Relaxed structures from a DFT study of these cases:
- a regular C-C bond near the interface of SiO2 on the polar faces of 4H-SiC (model 4)
- a regular C-C bond with added H near the interface of SiO2 on the polar faces of 4H-SiC (model 4)

They can include metastable forms and reference structures, such as a clean host or a free molecule. Learned potentials proposed many of the starting structures, and made any amorphous part.

A periodic cell (C92H9O62Si118, net moment 1 μB), relaxed in r2SCAN:
281
Lattice="11.0972 0 0 -0.4268 11.089 0 -0.2095 -0.4619 25.8273" pbc="T T T"
C 8.883 4.116 0.641
C 10.21 9.211 0.55
C 1.643 0.39 0.704
C 9.735 1.119 0.714
C 6.71 1.914 0.683
C 0.76 3.326 0.704
C 7.174 9.958 0.686
C 4.178 10.663 0.736
C 3.766 2.572 0.822
C 5.919 4.713 0.804
C 2.942 5.532 0.772
C -0.047 6.276 0.756
C 8.043 7.029 0.786
C 5.068 7.734 0.821
C 2.179 8.558 0.759
Si 6.313 0.149 1.252
Si 0.349 1.605 1.338
Si 8.449 2.369 1.294
Si 2.476 3.815 1.35
Si 10.592 4.566 1.337
Si 1.676 6.786 1.3
Si 9.766 7.518 1.305
Si 0.801 9.744 1.306
Si 8.918 10.456 1.256
Si 3.346 0.839 1.37
Si 7.625 5.301 1.367
Si 4.641 6.004 1.356
Si 6.767 8.234 1.381
Si 5.442 3.054 1.51
Si 3.838 8.969 1.508
C 6.345 0.128 3.191
C 0.36 1.599 3.228
C 8.467 2.349 3.207
C 2.486 3.813 3.249
C 10.6 4.558 3.231
C 1.658 6.791 3.215
C 9.761 7.524 3.213
C 0.791 9.725 3.21
C 8.909 10.461 3.18
C 3.351 0.846 3.26
C 5.473 3.06 3.343
C 7.621 5.294 3.257
C 4.651 6.017 3.258
C 6.771 8.255 3.263
C 3.804 8.986 3.342
Si 9.747 1.104 3.836
Si -0.057 6.291 3.844
Si 10.18 9.239 3.846
Si 7.198 9.985 3.843
Si 1.638 0.362 3.861
Si 6.776 1.833 3.879
Si 3.755 2.574 3.904
Si 0.779 3.325 3.864
Si 8.9 4.062 3.867
Si 5.921 4.799 3.904
Si 2.927 5.543 3.859
Si 8.059 7.024 3.867
Si 5.079 7.744 3.909
Si 2.071 8.499 3.879
Si 4.224 10.726 3.89
C 9.747 1.105 5.736
C 0.779 3.323 5.75
C 2.922 5.545 5.747
C -0.064 6.285 5.739
C 10.177 9.245 5.74
C 7.194 9.985 5.742
C 1.639 0.366 5.751
C 6.774 1.838 5.768
C 3.768 2.579 5.778
C 8.9 4.058 5.755
C 5.919 4.803 5.778
C 8.052 7.022 5.754
C 5.065 7.758 5.78
C 2.065 8.504 5.762
C 4.216 10.726 5.771
Si 8.051 0.609 6.395
Si 5.063 1.353 6.406
Si 2.056 2.096 6.389
Si 10.175 2.826 6.393
Si 7.2 3.566 6.4
Si 4.202 4.311 6.383
Si 1.213 5.049 6.374
Si 9.327 5.785 6.382
Si 6.343 6.532 6.396
Si 3.35 7.268 6.39
Si 0.356 8.01 6.384
Si 8.47 8.752 6.38
Si 5.492 9.49 6.402
Si 2.501 10.231 6.391
Si 10.6 10.969 6.381
C -0.069 -0.112 8.277
C 8.049 0.609 8.289
C 5.063 1.351 8.301
C 2.057 2.106 8.274
C 10.173 2.826 8.3
C 7.199 3.569 8.296
C 4.204 4.308 8.263
C 1.212 5.049 8.262
C 9.319 5.785 8.276
C 6.33 6.54 8.274
C 3.347 7.267 8.279
C 0.353 8.012 8.279
C 8.464 8.753 8.276
C 5.488 9.493 8.305
C 2.5 10.233 8.284
Si 1.644 0.385 8.897
Si 9.742 1.101 8.939
Si 6.775 1.841 8.92
Si 3.772 2.586 8.886
Si 0.78 3.338 8.919
Si 8.904 4.064 8.934
Si 5.909 4.812 8.878
Si 2.924 5.531 8.886
Si -0.068 6.274 8.888
Si 8.032 7.022 8.89
Si 5.049 7.768 8.919
Si 2.07 8.503 8.896
Si 10.168 9.257 8.895
Si 7.197 9.984 8.936
Si 4.203 10.717 8.941
C 5.907 4.833 10.747
C 1.65 0.4 10.769
C 9.731 1.1 10.85
C 6.784 1.836 10.813
C 3.771 2.581 10.761
C 0.778 3.346 10.82
C 8.903 4.069 10.842
C 2.928 5.515 10.759
C -0.066 6.273 10.763
C 8.022 7.021 10.762
C 5.039 7.771 10.818
C 2.066 8.499 10.776
C 10.17 9.262 10.774
C 7.192 9.989 10.843
C 4.199 10.715 10.851
Si 5.485 3.096 11.289
Si 9.746 7.518 11.331
Si 3.357 0.89 11.448
Si 0.35 1.611 11.418
Si 2.512 3.788 11.431
Si 7.595 5.295 11.421
Si 4.615 6.032 11.405
Si 1.652 6.75 11.363
Si 6.758 8.259 11.434
Si 0.794 9.76 11.362
Si 6.337 0.131 11.491
Si 8.465 2.353 11.504
Si 10.605 4.587 11.5
Si 3.743 8.985 11.485
Si 8.898 10.453 11.519
C 9.729 7.507 13.148
C 1.68 6.691 13.209
C 0.819 9.794 13.206
C 0.323 1.613 13.277
C 2.595 3.665 13.336
C 7.535 5.268 13.304
C 4.592 6.017 13.284
C 6.755 8.247 13.327
C 6.328 0.128 13.394
C 3.364 1.014 13.368
C 8.427 2.368 13.431
C 10.615 4.612 13.515
C 3.712 8.98 13.458
C 8.9 10.418 13.548
Si 8.073 7.015 13.82
Si 1.633 0.406 13.873
C 3.622 2.524 13.934
Si 2.92 5.457 13.887
Si -0.02 6.479 13.945
Si 5.062 7.723 13.943
Si 1.88 8.425 13.938
Si 10.323 9.101 13.946
Si 9.752 1.113 14.016
Si 0.819 3.294 13.969
Si 5.796 4.793 13.995
Si 4.168 10.754 13.993
Si 6.736 1.82 14.13
Si 8.828 4.125 14.052
Si 7.123 9.939 14.071
C 5.189 2.97 14.171
H 3.3 2.45 14.973
C 0.358 8.014 15.161
H 5.174 3.028 15.271
O 8.405 7.01 15.431
O 1.483 0.452 15.525
O 2.864 5.446 15.522
O 10.044 1.207 15.646
O 0.858 3.03 15.615
O 5.768 5.119 15.605
O 5.295 7.636 15.58
O 4.252 10.671 15.639
O 7.172 1.763 15.723
O 8.556 4.395 15.681
O 6.773 9.865 15.704
Si 0.453 1.545 16.183
H 0.357 8.074 16.243
Si 8.429 5.806 16.521
Si 5.624 6.39 16.59
Si 5.453 10.187 16.632
Si 2.937 5.521 17.13
Si 6.82 1.773 17.291
O 9.786 5.781 17.396
O 7.066 6.205 17.386
O 5.629 2.846 17.532
O 1.461 6.074 17.541
O 4.292 6.362 17.524
O 6.244 0.318 17.625
O 0.553 1.477 17.772
O 4.899 9.158 17.785
O 3.303 4.115 17.851
Si -0.01 6.221 18.231
O 8.074 1.953 18.302
Si 4.563 3.419 18.607
O -0.311 7.784 18.567
Si 0.272 0.891 19.245
O 10.524 10.399 19.162
Si 4.603 9.615 19.329
O 3.944 -0.281 19.434
O 3.836 2.271 19.438
O 5.479 4.3 19.636
O 0.049 5.259 19.555
Si 0.006 8.963 19.627
O 1.606 9.024 19.781
O 10.177 1.789 19.887
Si 8.557 1.957 19.86
O 5.964 10.038 20.035
O 1.639 0.969 20.102
Si 3.255 0.977 20.163
O 2.262 6.48 20.237
O 4.053 8.372 20.222
O 7.978 3.376 20.435
Si 2.547 8.029 20.642
O 8.014 0.753 20.81
Si 1.092 5.466 20.758
Si 6.482 3.885 20.854
O 8.249 9.246 20.934
O -0.511 8.485 21.088
Si 7.086 10.339 21.113
O 1.821 4.161 21.393
O 5.83 2.598 21.576
O 3.685 1.084 21.733
O 8.592 6.732 21.727
Si 9.164 8.245 21.796
O 6.549 5.138 21.87
O 0.404 6.18 22.039
O 2.156 8.213 22.221
Si 4.597 2.166 22.503
O 6.57 10.064 22.625
Si 7.498 6.099 22.749
O 3.807 3.516 22.927
Si 2.458 4.368 22.89
Si 1.398 7.022 23.04
O 2.622 5.947 23.305
O 6.64 7.368 23.374
O 9.191 8.554 23.402
Si 6.252 8.933 23.742
O 5.214 1.543 23.874
O 8.241 5.171 23.892
O 7.66 2.546 24.046
O 4.644 9.026 23.95
O 2.972 -0.345 24.136
O 0.988 1.425 24.103
O 10.127 3.259 24.087
O 1.491 3.91 24.075
O -0.015 10.052 24.068
O 0.333 7.46 24.181
Si 10.376 8.675 24.514
Si 8.658 3.728 24.577
Si 1.473 0 24.675
Si 0.477 2.843 24.685
Si 6.275 2.276 24.857
Si 3.467 9.624 24.871
O 7.046 9.446 25.061
O 5.742 3.835 25.212
O 2.452 8.328 25.196
H 9.531 0.667 25.441
H 2.768 5.081 25.509
H -0.261 5.797 25.489
H 7.793 6.571 25.522
H 3.622 2.122 25.556
H 4.8 7.278 25.556

A periodic cell (C92H9O62Si118, charge +1), relaxed in r2SCAN:
281
Lattice="11.0972 0 0 -0.4268 11.089 0 -0.2095 -0.4619 25.8273" pbc="T T T"
C 8.885 4.118 0.644
C 10.212 9.213 0.554
C 1.645 0.391 0.708
C 9.738 1.121 0.717
C 6.713 1.915 0.687
C 0.762 3.327 0.709
C 7.176 9.962 0.684
C 4.18 10.664 0.739
C 3.769 2.572 0.828
C 5.922 4.713 0.809
C 2.947 5.531 0.777
C -0.043 6.276 0.76
C 8.046 7.029 0.789
C 5.071 7.734 0.824
C 2.182 8.558 0.761
Si 6.315 0.15 1.252
Si 0.351 1.606 1.34
Si 8.451 2.37 1.295
Si 10.594 4.566 1.338
Si 1.68 6.785 1.3
Si 9.77 7.518 1.305
Si 0.804 9.745 1.305
Si 8.92 10.457 1.254
Si 3.348 0.839 1.371
Si 2.479 3.815 1.351
Si 7.629 5.301 1.369
Si 4.646 6.004 1.358
Si 6.771 8.236 1.378
Si 5.446 3.054 1.513
Si 3.842 8.969 1.508
C 6.351 0.128 3.195
C 0.365 1.597 3.234
C 8.472 2.348 3.212
C 10.605 4.556 3.236
C 1.665 6.788 3.219
C 9.767 7.522 3.216
C 0.797 9.724 3.213
C 8.914 10.461 3.182
C 3.356 0.845 3.264
C 5.479 3.058 3.349
C 2.492 3.811 3.255
C 7.627 5.292 3.263
C 4.658 6.016 3.263
C 6.779 8.256 3.265
C 3.812 8.985 3.345
Si 9.752 1.104 3.836
Si -0.05 6.289 3.842
Si 10.186 9.238 3.843
Si 7.205 9.986 3.841
Si 1.643 0.361 3.86
Si 6.782 1.831 3.881
Si 3.761 2.571 3.905
Si 0.785 3.323 3.865
Si 8.906 4.06 3.869
Si 5.927 4.796 3.906
Si 2.935 5.54 3.859
Si 8.065 7.023 3.866
Si 5.088 7.742 3.906
Si 2.078 8.497 3.875
Si 4.231 10.726 3.888
C 9.753 1.104 5.744
C -0.055 6.282 5.741
C 10.185 9.242 5.742
C 7.204 9.987 5.746
C 1.646 0.364 5.755
C 6.782 1.837 5.776
C 3.777 2.575 5.785
C 0.79 3.319 5.757
C 8.909 4.054 5.764
C 5.928 4.797 5.787
C 2.934 5.54 5.753
C 8.059 7.019 5.759
C 5.078 7.754 5.782
C 2.073 8.501 5.762
C 4.225 10.724 5.775
Si 8.057 0.611 6.401
Si 5.073 1.351 6.409
Si 2.068 2.093 6.392
Si 10.186 2.824 6.394
Si 7.209 3.562 6.405
Si 4.213 4.303 6.388
Si 1.222 5.046 6.37
Si 9.337 5.783 6.379
Si 6.352 6.523 6.398
Si 3.361 7.266 6.381
Si 0.365 8.007 6.377
Si 8.477 8.75 6.375
Si 5.504 9.487 6.394
Si 2.509 10.227 6.383
Si 10.606 10.966 6.376
C -0.063 -0.117 8.276
C 8.054 0.616 8.311
C 5.075 1.345 8.313
C 2.073 2.099 8.288
C 10.191 2.824 8.312
C 7.212 3.564 8.312
C 4.218 4.295 8.28
C 1.226 5.046 8.265
C 9.331 5.781 8.279
C 6.34 6.524 8.286
C 3.363 7.266 8.273
C 0.363 8.008 8.278
C 8.47 8.75 8.275
C 5.504 9.488 8.299
C 2.511 10.228 8.279
Si 1.65 0.373 8.884
Si 9.756 1.098 8.939
Si 6.778 1.846 8.943
Si 3.786 2.571 8.902
Si 0.801 3.336 8.919
Si 8.922 4.062 8.933
Si 5.921 4.797 8.898
Si 2.94 5.534 8.868
Si -0.057 6.27 8.881
Si 8.043 7.019 8.883
Si 5.066 7.765 8.903
Si 2.082 8.499 8.881
Si 10.174 9.25 8.885
Si 7.208 9.983 8.932
Si 4.217 10.704 8.927
C 2.95 5.528 10.743
C 1.65 0.377 10.758
C 3.787 2.554 10.804
C 0.812 3.345 10.841
C 8.929 4.066 10.85
C 5.916 4.799 10.788
C -0.052 6.267 10.763
C 8.035 7.019 10.758
C 5.066 7.77 10.803
C 2.08 8.492 10.764
C 10.171 9.252 10.768
C 7.206 9.993 10.846
C 4.216 10.691 10.836
C 9.751 1.1 10.858
C 6.772 1.855 10.864
Si 1.663 6.753 11.341
Si 9.757 7.51 11.327
Si 0.792 9.736 11.344
Si 3.35 0.822 11.427
Si 0.376 1.604 11.419
Si 5.465 3.09 11.422
Si 2.552 3.813 11.395
Si 7.622 5.298 11.406
Si 4.638 6.045 11.38
Si 6.779 8.263 11.428
Si 6.341 0.123 11.488
Si 8.484 2.351 11.499
Si 10.635 4.582 11.502
Si 3.762 8.96 11.468
Si 8.913 10.452 11.517
C 9.746 7.488 13.148
C 1.681 6.704 13.188
C 0.783 9.727 13.184
C 3.3 0.647 13.324
C 0.378 1.611 13.282
C 2.705 3.763 13.324
C 7.604 5.294 13.297
C 4.629 6.053 13.261
C 6.788 8.264 13.327
C 6.316 0.136 13.399
C 8.452 2.367 13.429
C 5.313 3.124 13.365
C 3.739 8.898 13.448
C 10.676 4.592 13.528
C 8.921 10.426 13.563
H 3.53 1.604 13.809
Si 8.107 7.034 13.834
Si 1.58 0.294 13.881
C 3.934 3.181 13.899
Si 5.887 4.885 13.911
Si 2.951 5.594 13.898
Si 5.111 7.712 13.935
Si 1.882 8.416 13.937
Si 9.78 1.126 14.02
Si 6.728 1.869 14.049
Si 0.893 3.28 14.005
Si 8.879 4.115 14.046
Si -0.003 6.468 13.953
Si 10.319 9.07 13.955
Si 4.187 10.616 13.988
Si 7.139 9.958 14.083
H 3.866 2.985 14.976
C 0.371 7.997 15.168
O 8.425 6.99 15.446
O 1.435 0.365 15.526
O 5.683 4.937 15.531
O 2.828 5.49 15.516
O 10.051 1.27 15.648
O 0.976 2.981 15.63
O 5.375 7.516 15.555
O 4.229 10.591 15.627
O 6.901 1.946 15.663
O 8.599 4.363 15.661
O 6.765 9.876 15.709
Si 0.478 1.515 16.2
H 0.375 8.047 16.25
Si 8.461 5.761 16.513
Si 5.62 6.236 16.539
Si 5.44 10.19 16.641
Si 2.893 5.534 17.142
Si 6.689 1.857 17.267
O 7.051 6.041 17.323
O 9.796 5.752 17.401
O 1.439 6.135 17.532
O 4.309 6.289 17.49
O 6.198 0.366 17.574
O 5.485 2.881 17.574
O 0.587 1.447 17.78
O 4.884 9.171 17.79
O 3.18 4.132 17.893
O 7.984 2.026 18.23
Si -0.024 6.23 18.255
O -0.364 7.782 18.583
Si 4.442 3.447 18.67
O 10.48 10.394 19.157
Si 0.232 0.881 19.252
Si 4.575 9.627 19.337
O 3.923 -0.258 19.449
O 3.718 2.294 19.486
O 0.055 5.248 19.556
Si -0.027 8.966 19.637
O 5.376 4.325 19.68
O 10.111 1.804 19.802
Si 8.489 1.984 19.794
O 1.577 9.019 19.765
O 5.95 10.031 20.02
O 1.576 0.938 20.15
Si 3.196 0.969 20.203
O 2.25 6.482 20.23
O 4.024 8.378 20.213
O 7.91 3.395 20.386
Si 2.521 8.034 20.638
O 7.965 0.772 20.744
Si 1.091 5.462 20.767
Si 6.427 3.898 20.86
O 8.247 9.275 20.937
O 10.573 8.494 21.103
Si 7.068 10.355 21.099
O 1.823 4.162 21.402
O 5.797 2.594 21.575
O 8.569 6.749 21.723
O 3.652 1.076 21.763
Si 9.145 8.26 21.805
O 6.529 5.144 21.879
O 0.396 6.181 22.039
O 2.136 8.22 22.215
Si 4.576 2.16 22.521
O 6.556 10.083 22.614
Si 7.484 6.108 22.751
Si 2.454 4.375 22.904
O 3.796 3.513 22.951
Si 1.389 7.026 23.041
O 2.617 5.957 23.304
O 6.633 7.381 23.376
O 9.179 8.563 23.41
Si 6.247 8.949 23.737
O 5.212 1.539 23.883
O 8.233 5.176 23.889
O 4.64 9.035 23.948
O 7.657 2.549 24.046
O 2.968 -0.342 24.141
O 0.992 1.433 24.106
O 10.124 3.262 24.09
O 1.479 3.928 24.086
O -0.022 10.059 24.073
O 0.325 7.466 24.182
Si 10.37 8.681 24.516
Si 8.654 3.733 24.575
Si 1.47 0.005 24.677
Si 0.474 2.848 24.689
Si 6.276 2.275 24.86
Si 3.466 9.627 24.872
O 7.041 9.464 25.057
O 5.744 3.835 25.218
O 2.453 8.329 25.199
H 9.535 0.67 25.444
H 2.775 5.079 25.513
H -0.257 5.797 25.493
H 7.798 6.567 25.525
H 3.626 2.123 25.561
H 4.804 7.278 25.558

A periodic cell (C92H9O62Si118, charge +1), relaxed in r2SCAN:
281
Lattice="11.0972 0 0 -0.4268 11.089 0 -0.2095 -0.4619 25.8273" pbc="T T T"
C 8.883 4.119 0.642
C 10.21 9.213 0.553
C 1.642 0.392 0.707
C 9.735 1.122 0.716
C 6.711 1.916 0.689
C 0.759 3.328 0.708
C 7.174 9.962 0.684
C 4.177 10.665 0.739
C 3.766 2.575 0.826
C 5.919 4.715 0.806
C 2.943 5.535 0.775
C -0.047 6.279 0.759
C 8.044 7.032 0.787
C 5.068 7.737 0.824
C 2.179 8.56 0.763
Si 6.313 0.151 1.25
Si 0.349 1.607 1.338
Si 8.449 2.371 1.293
Si 2.476 3.818 1.347
Si 10.591 4.569 1.334
Si 1.676 6.788 1.299
Si 9.767 7.521 1.304
Si 0.8 9.747 1.305
Si 8.918 10.458 1.252
Si 3.346 0.841 1.368
Si 7.626 5.304 1.365
Si 4.642 6.007 1.355
Si 6.768 8.238 1.378
Si 5.443 3.057 1.51
Si 3.839 8.971 1.509
C 6.348 0.13 3.194
C 0.362 1.601 3.231
C 8.47 2.351 3.21
C 10.602 4.561 3.233
C 1.66 6.793 3.218
C 9.764 7.527 3.216
C 0.793 9.727 3.213
C 8.911 10.464 3.182
C 3.353 0.848 3.262
C 5.475 3.062 3.347
C 2.488 3.816 3.251
C 7.624 5.297 3.259
C 4.654 6.02 3.261
C 6.774 8.258 3.265
C 3.807 8.988 3.345
Si 9.75 1.106 3.833
Si -0.055 6.294 3.841
Si 10.183 9.242 3.844
Si 7.201 9.988 3.84
Si 1.64 0.364 3.858
Si 6.779 1.835 3.875
Si 3.756 2.576 3.9
Si 0.781 3.328 3.86
Si 8.904 4.065 3.864
Si 5.924 4.802 3.9
Si 2.929 5.546 3.855
Si 8.062 7.028 3.865
Si 5.083 7.746 3.906
Si 2.073 8.501 3.877
Si 4.227 10.728 3.886
C 9.752 1.107 5.74
C 2.926 5.549 5.748
C -0.06 6.289 5.741
C 10.182 9.247 5.744
C 7.199 9.988 5.746
C 1.643 0.368 5.753
C 6.779 1.841 5.771
C 3.771 2.582 5.78
C 0.783 3.326 5.751
C 8.906 4.061 5.758
C 5.924 4.806 5.781
C 8.056 7.025 5.759
C 5.071 7.761 5.785
C 2.069 8.507 5.765
C 4.22 10.727 5.773
Si 8.057 0.611 6.389
Si 5.067 1.354 6.396
Si 2.058 2.097 6.381
Si 10.18 2.828 6.389
Si 7.206 3.57 6.39
Si 4.205 4.315 6.373
Si 1.216 5.052 6.369
Si 9.333 5.789 6.379
Si 6.348 6.535 6.393
Si 3.354 7.272 6.386
Si 0.361 8.014 6.382
Si 8.476 8.755 6.379
Si 5.498 9.493 6.399
Si 2.505 10.233 6.387
Si 10.605 10.971 6.379
C -0.062 -0.109 8.282
C 8.058 0.611 8.296
C 5.068 1.353 8.3
C 2.058 2.106 8.274
C 10.18 2.828 8.302
C 7.206 3.573 8.297
C 4.21 4.312 8.262
C 1.218 5.052 8.262
C 9.327 5.788 8.279
C 6.337 6.544 8.284
C 3.354 7.272 8.281
C 0.361 8.016 8.284
C 8.472 8.757 8.281
C 5.496 9.497 8.309
C 2.507 10.237 8.287
Si 1.65 0.384 8.896
Si 9.754 1.104 8.939
Si 6.786 1.839 8.892
Si 3.764 2.586 8.852
Si 0.785 3.343 8.915
Si 8.918 4.068 8.929
Si 5.917 4.82 8.855
Si 2.925 5.538 8.878
Si -0.06 6.279 8.887
Si 8.045 7.027 8.89
Si 5.053 7.775 8.918
Si 2.077 8.507 8.897
Si 10.178 9.259 8.898
Si 7.205 9.984 8.937
Si 4.209 10.716 8.938
C 1.66 0.404 10.774
C 6.781 1.852 10.82
C 3.772 2.586 10.751
C 0.789 3.347 10.82
C 8.919 4.071 10.844
C 5.914 4.831 10.77
C 2.932 5.522 10.753
C -0.056 6.278 10.765
C 8.034 7.025 10.764
C 5.052 7.776 10.819
C 2.078 8.505 10.781
C 10.182 9.267 10.782
C 7.204 9.994 10.849
C 9.739 1.102 10.856
C 4.21 10.717 10.859
Si 5.473 3.109 11.111
Si 9.761 7.523 11.338
Si 0.362 1.615 11.424
Si 2.512 3.804 11.428
Si 7.628 5.304 11.419
Si 4.606 6.05 11.4
Si 1.659 6.76 11.364
Si 6.772 8.261 11.439
Si 0.807 9.763 11.372
Si 6.347 0.121 11.496
Si 3.362 0.882 11.451
Si 8.484 2.359 11.504
Si 10.626 4.592 11.502
Si 3.754 8.984 11.495
Si 8.912 10.454 11.528
H 5.51 2.43 12.67
C 1.698 6.699 13.209
C 9.75 7.511 13.157
C 0.845 9.803 13.217
C 0.346 1.616 13.282
C 2.624 3.669 13.335
C 7.567 5.273 13.3
C 4.602 6.023 13.269
C 6.777 8.244 13.331
C 6.353 0.131 13.41
C 3.393 1.03 13.382
C 8.451 2.361 13.435
C 10.646 4.611 13.512
C 3.737 8.979 13.476
C 5.269 2.963 13.617
C 8.918 10.416 13.562
Si 8.101 7.02 13.836
Si 1.654 0.417 13.893
C 3.72 2.559 13.875
Si 5.828 4.801 13.916
Si 2.929 5.465 13.893
Si 5.089 7.708 13.947
Si 9.784 1.107 14.024
Si 0.848 3.289 13.984
Si 8.865 4.118 14.04
Si 0.002 6.482 13.953
Si 1.9 8.428 13.95
Si 10.349 9.105 13.959
Si 4.188 10.754 14.009
Si 7.14 9.928 14.086
Si 6.796 1.804 14.158
H 3.617 2.564 14.964
C 0.38 8.014 15.17
O 8.425 6.976 15.445
O 1.491 0.454 15.539
O 5.656 4.897 15.539
O 2.826 5.433 15.52
O 0.883 3.026 15.625
O 5.362 7.492 15.558
O 4.258 10.689 15.65
O 10.054 1.22 15.653
O 7.06 1.855 15.748
O 8.591 4.352 15.657
O 6.754 9.845 15.707
Si 0.465 1.547 16.209
H 0.379 8.069 16.252
Si 8.451 5.746 16.512
Si 5.601 6.205 16.534
Si 5.448 10.19 16.653
Si 2.893 5.482 17.137
Si 6.751 1.808 17.334
O 7.037 6.02 17.313
O 9.782 5.738 17.408
O 1.436 6.078 17.537
O 4.296 6.263 17.491
O 6.266 0.314 17.634
O 5.525 2.822 17.581
O 0.553 1.471 17.793
O 4.859 9.16 17.775
O 3.21 4.086 17.89
O 8.028 2.013 18.301
Si -0.027 6.206 18.251
O -0.346 7.767 18.566
Si 4.478 3.411 18.663
O 10.493 10.383 19.15
Si 0.241 0.872 19.262
Si 4.581 9.6 19.333
O 3.941 -0.278 19.46
O 3.755 2.274 19.503
O 0.036 5.239 19.566
Si -0.019 8.951 19.623
O 5.418 4.296 19.666
O 1.584 9.009 19.761
O 10.136 1.776 19.877
Si 8.518 1.97 19.862
O 5.964 9.985 20.017
O 1.597 0.923 20.139
Si 3.214 0.952 20.207
O 2.238 6.468 20.233
O 4.026 8.352 20.208
O 7.94 3.382 20.452
Si 2.521 8.018 20.633
O 7.957 0.754 20.783
Si 1.079 5.451 20.771
Si 6.44 3.884 20.875
O 8.259 9.267 20.941
O 10.577 8.468 21.087
Si 7.068 10.331 21.103
O 1.815 4.151 21.405
O 5.796 2.588 21.589
O 8.563 6.738 21.723
O 3.656 1.057 21.772
Si 9.153 8.244 21.799
O 6.518 5.139 21.887
O 0.392 6.168 22.05
O 2.136 8.21 22.211
Si 4.572 2.148 22.526
O 6.55 10.059 22.615
Si 7.48 6.1 22.753
Si 2.45 4.368 22.903
O 3.786 3.498 22.957
Si 1.391 7.018 23.04
O 2.621 5.95 23.302
O 6.631 7.368 23.388
O 9.188 8.548 23.405
Si 6.244 8.935 23.742
O 5.208 1.531 23.892
O 8.233 5.171 23.891
O 7.654 2.544 24.047
O 4.637 9.025 23.954
O 2.967 -0.345 24.141
O 0.994 1.433 24.105
O 10.12 3.253 24.089
O 1.473 3.931 24.089
O -0.024 10.059 24.072
O 0.334 7.465 24.186
Si 10.374 8.677 24.513
Si 8.652 3.728 24.574
Si 1.469 0.004 24.675
Si 0.472 2.847 24.687
Si 6.273 2.273 24.86
Si 3.464 9.626 24.873
O 7.04 9.459 25.058
O 5.741 3.834 25.216
O 2.453 8.328 25.203
H 9.532 0.67 25.443
H 2.77 5.084 25.511
H -0.26 5.801 25.491
H 7.796 6.572 25.524
H 3.623 2.125 25.56
H 4.8 7.281 25.558
